Relaxed point defects in LuIr4B4 (P42/n)

Each is one defect in a periodic cell, named by the atoms that it adds and removes. Nearby atoms may have rearranged, and its site needn't be the most stable one. Unless it was free, the lattice is the bulk crystal's, which may come from another functional.

One interstitial H atom (B8HIr8Lu2), relaxed in r2SCAN with the lattice free:
19
Lattice="5.4249 -0.0076 -0.002 0.0025 0.0108 -7.2582 5.4124 5.4391 14.5063" pbc="T T T"
B 3.164 1.144 -3.021
B 5.066 1.5 -3.044
Ir 2.742 1.05 -0.836
Ir 5.431 1.546 -0.839
B 4.286 0.323 0.583
B 3.882 2.29 0.568
Lu 1.381 1.319 1.857
Ir 3.874 2.666 2.786
B 5.804 3.835 3.014
Ir 7.026 2.658 4.462
Lu 4.16 4.042 5.413
H 7.26 4.088 5.379
B 7.083 2.892 6.827
B 6.469 5.184 6.879
Ir 5.452 3.802 8.085
Ir 8.142 4.238 8.072
Ir 9.714 5.406 10.033
B 7.751 4.191 10.201
Ir 6.591 5.389 11.654
